Relaxed structures: Al3Sc(111) on Al2O3(0001) (corundum structure)

The metal film is strained to fit the substrate, and the learned potential PET-MAD placed it. DFT then relaxed the substrate's upper half and the film's two nearest planes, with the rest of the film rigid.

The substrate's slab alone (32 Al and 48 O atoms), relaxed in r2SCAN+rVV10:
80
Lattice="9.5042 0 0 -4.7521 8.2309 0 0 0 27.6198" pbc="T T F"
Al -0.002 2.741 5.5
Al 4.75 2.741 5.5
Al -2.378 6.857 5.5
Al 2.374 6.857 5.5
O 1.569 0.101 5.658
O 6.321 0.101 5.658
O 3.876 1.307 5.658
O 8.628 1.307 5.658
O 1.678 2.702 5.659
O 6.43 2.702 5.659
O -0.807 4.216 5.658
O 3.945 4.216 5.658
O 1.5 5.422 5.658
O 6.252 5.422 5.658
O -0.698 6.817 5.659
O 4.054 6.817 5.659
Al 2.375 4.114 6.536
Al 7.127 4.114 6.536
Al -0.002 8.229 6.536
Al 4.75 8.229 6.536
Al 2.375 1.37 6.803
Al 7.127 1.37 6.803
Al -0.001 5.486 6.803
Al 4.751 5.486 6.803
O 0.735 1.281 7.804
O 5.487 1.281 7.804
O -1.635 2.836 7.804
O 3.117 2.836 7.804
O 0.897 4.111 7.804
O 5.649 4.111 7.804
O -1.641 5.396 7.804
O 3.111 5.396 7.804
O -4.011 6.952 7.804
O 0.742 6.952 7.804
O -1.479 8.226 7.804
O 3.273 8.226 7.804
Al 0 2.744 8.661
Al 4.752 2.744 8.661
Al -2.376 6.859 8.661
Al 2.376 6.859 8.661
Al 0 -0.001 9.115
Al 4.752 -0.001 9.115
Al -2.376 4.115 9.115
Al 2.376 4.115 9.115
O -0.735 1.46 9.988
O 4.017 1.46 9.988
O 1.478 2.749 9.988
O 6.23 2.749 9.988
O -0.745 4.021 9.988
O 4.007 4.021 9.988
O -3.111 5.575 9.988
O 1.641 5.575 9.988
O -0.898 6.864 9.988
O 3.854 6.864 9.988
O -3.121 8.136 9.988
O 1.631 8.136 9.988
Al 2.375 1.371 10.989
Al 7.127 1.371 10.989
Al -0.001 5.486 10.989
Al 4.751 5.486 10.989
Al -0.001 2.743 11.26
Al 4.751 2.743 11.26
Al -2.377 6.858 11.26
Al 2.375 6.858 11.26
O 3.071 0.039 12.133
O 7.823 0.039 12.133
O 0.874 1.434 12.133
O 5.626 1.434 12.133
O 3.18 2.639 12.133
O 7.932 2.639 12.133
O 0.695 4.155 12.133
O 5.447 4.155 12.133
O -1.502 5.549 12.133
O 3.25 5.549 12.133
O 0.804 6.754 12.133
O 5.556 6.754 12.133
Al 2.375 4.114 12.281
Al 7.127 4.114 12.281
Al -0.001 8.23 12.281
Al 4.751 8.23 12.281

The strained film alone (36 Al and 12 Sc atoms), relaxed in r2SCAN+rVV10:
48
Lattice="9.5042 0 0 -4.7521 8.2309 0 0 0 27.6198" pbc="T T F"
Al 8.223 0.137 14.202
Al 1.109 1.516 14.201
Al 5.861 1.5 14.201
Al 3.471 2.88 14.202
Al 1.109 4.244 14.201
Al 5.861 4.26 14.201
Al -1.282 5.624 14.202
Al -3.643 6.987 14.201
Al 1.109 7.004 14.201
Sc 3.48 0.137 14.415
Sc -1.272 2.88 14.415
Sc 3.48 5.624 14.415
Al 5.087 0.136 16.716
Al 2.676 1.527 16.716
Al 7.428 1.488 16.715
Al 0.335 2.88 16.716
Al 2.676 4.231 16.715
Al -2.076 4.271 16.716
Al 5.087 5.623 16.716
Al -2.076 6.975 16.715
Al 2.677 7.015 16.716
Sc 0.312 0.136 16.781
Sc 5.064 2.88 16.781
Sc 0.312 5.623 16.781
Al 1.895 0.136 19.145
Sc 6.647 0.136 19.145
Al -0.481 1.508 19.145
Al 4.271 1.508 19.145
Sc 1.895 2.88 19.145
Al 6.647 2.88 19.145
Al -0.481 4.252 19.145
Al 4.271 4.252 19.145
Sc -2.857 5.623 19.145
Al 1.895 5.623 19.145
Al -0.481 6.995 19.145
Al 4.271 6.995 19.145
Sc 3.479 0.136 21.5
Al 8.231 0.136 21.5
Al 1.103 1.508 21.5
Al 5.855 1.508 21.5
Sc -1.273 2.88 21.5
Al 3.479 2.88 21.5
Al 1.103 4.252 21.5
Al 5.855 4.252 21.5
Al -1.273 5.623 21.5
Sc 3.479 5.623 21.5
Al -3.649 6.995 21.5
Al 1.103 6.995 21.5
